CsRbGe2F6 (Pm)

CsRbGe2F6 was derived from KGeF3 (P21/m; itself a constructed crystal) by replacing 50% of the K by Cs in an ordered pattern, then replacing K by Rb.

How was it computed?
We optimised the atoms and lattice with plane-wave HSE06 in our DFT code, keeping the symmetry. For comparison we relaxed it with r2SCAN (our DFT code) and r2SCAN+D3(BJ)-ATM+SOC (our DFT code).

Computing times, on virtual CPUs of a shared AMD EPYC server
Method | k-points | One run
HSE06 (our DFT code) | 3×3×3 | 70 s on 1 CPU
r2SCAN (our DFT code) | 5×4×4 | 73 s on 1 CPU
r2SCAN+D3(BJ)-ATM+SOC (our DFT code) | 5×4×4 | 84 s on 2 CPUs
PBE0-1/3+SOC (our DFT code) | 3×3×3 | 3.4 min on 4 CPUs
HSE06+BSE (VASP) | 5×4×3 | not given
One run is the wall time to compute the 10-atom cell from scratch, at fixed geometry with those k-points, plus any analysis of its bands, orbitals and charges, which differs between methods. Semilocal runs correct the energies, forces and stresses of HSE06 (our DFT code) and PBE0-1/3+SOC (our DFT code) for a coarse k-mesh, and a single run's time leaves them out. The time of a method with +BSE in its name includes its semilocal bands and screening, but not the run whose gap it borrows.

The HSE06 k-mesh is coarse, which can put its gap about 0.05 eV off.

Where are the atoms?
The crystal is monoclinic (Pm). Its primitive cell in POSCAR format:
CsRbGe2F6
1.0
5.1119 0 -0.0779
0 6.0305 0
-2.1605 0 7.3665
F Cs Rb Ge
6 1 1 2
Direct
0.7832 0.25 0.8355
0.2193 0.75 0.1404
0.3232 0.0295 0.6864
0.6705 0.9647 0.326
0.6705 0.5353 0.326
0.3232 0.4705 0.6864
0.1598 0.25 0.3021
0.8337 0.75 0.6918
0.4358 0.25 0.8574
0.5807 0.75 0.148

Ge has 3 F at 1.83 to 1.84 Å.

What does the calculation predict?
Property | Method and value
Band gap (eV) | HSE06 gives 4.98, r2SCAN gives 4.12, r2SCAN+D3(BJ)-ATM+SOC gives 4.06
Formation energy (eV/atom) | HSE06 gives −2.544, r2SCAN gives −2.640, r2SCAN+D3(BJ)-ATM+SOC gives −2.653
Volume per atom (Å³) | HSE06 gives 22.61, r2SCAN gives 21.26, r2SCAN+D3(BJ)-ATM+SOC gives 20.82
Highest TO phonon at Γ (cm⁻¹) | HSE06 gives 563, r2SCAN gives 565

In HSE06 the gap is direct. LDA in the program GPAW disagrees on the volume per atom, giving 18.77 Å³. Local-orbital LDA in the program CP2K disagrees on the volume per atom, giving 19.09 Å³. Excitons were added by the Bethe-Salpeter equation (HSE06+BSE, in VASP), on PBEsol bands moved rigidly to the gap of HSE06. In tests, such excitons' binding energies lay up to 35% above those of published calculations. The ions are held still. In a polar crystal their screening weakens the real binding, at times severalfold if it is well under 1 eV. The equation's k-mesh and limited bands can put its refractive index 5% off, or 10% near the absorption edge. HSE06's gap is often 1 to 3 eV too narrow in a wide-gap crystal, and about 1 eV in a thin film, which puts the excitons too low by as much, and an index up to 15% too high. In HSE06+BSE, the lowest direct exciton's binding energy is 1.73 eV, the lowest bright exciton's energy is 3.26 eV and the mean refractive index at 589 nm is 1.75. The binding energy counts from the smallest direct gap, and that exciton is bright.

What is known of its stability?
At 0 K, HSE06 finds no imaginary vibration at the zone centre.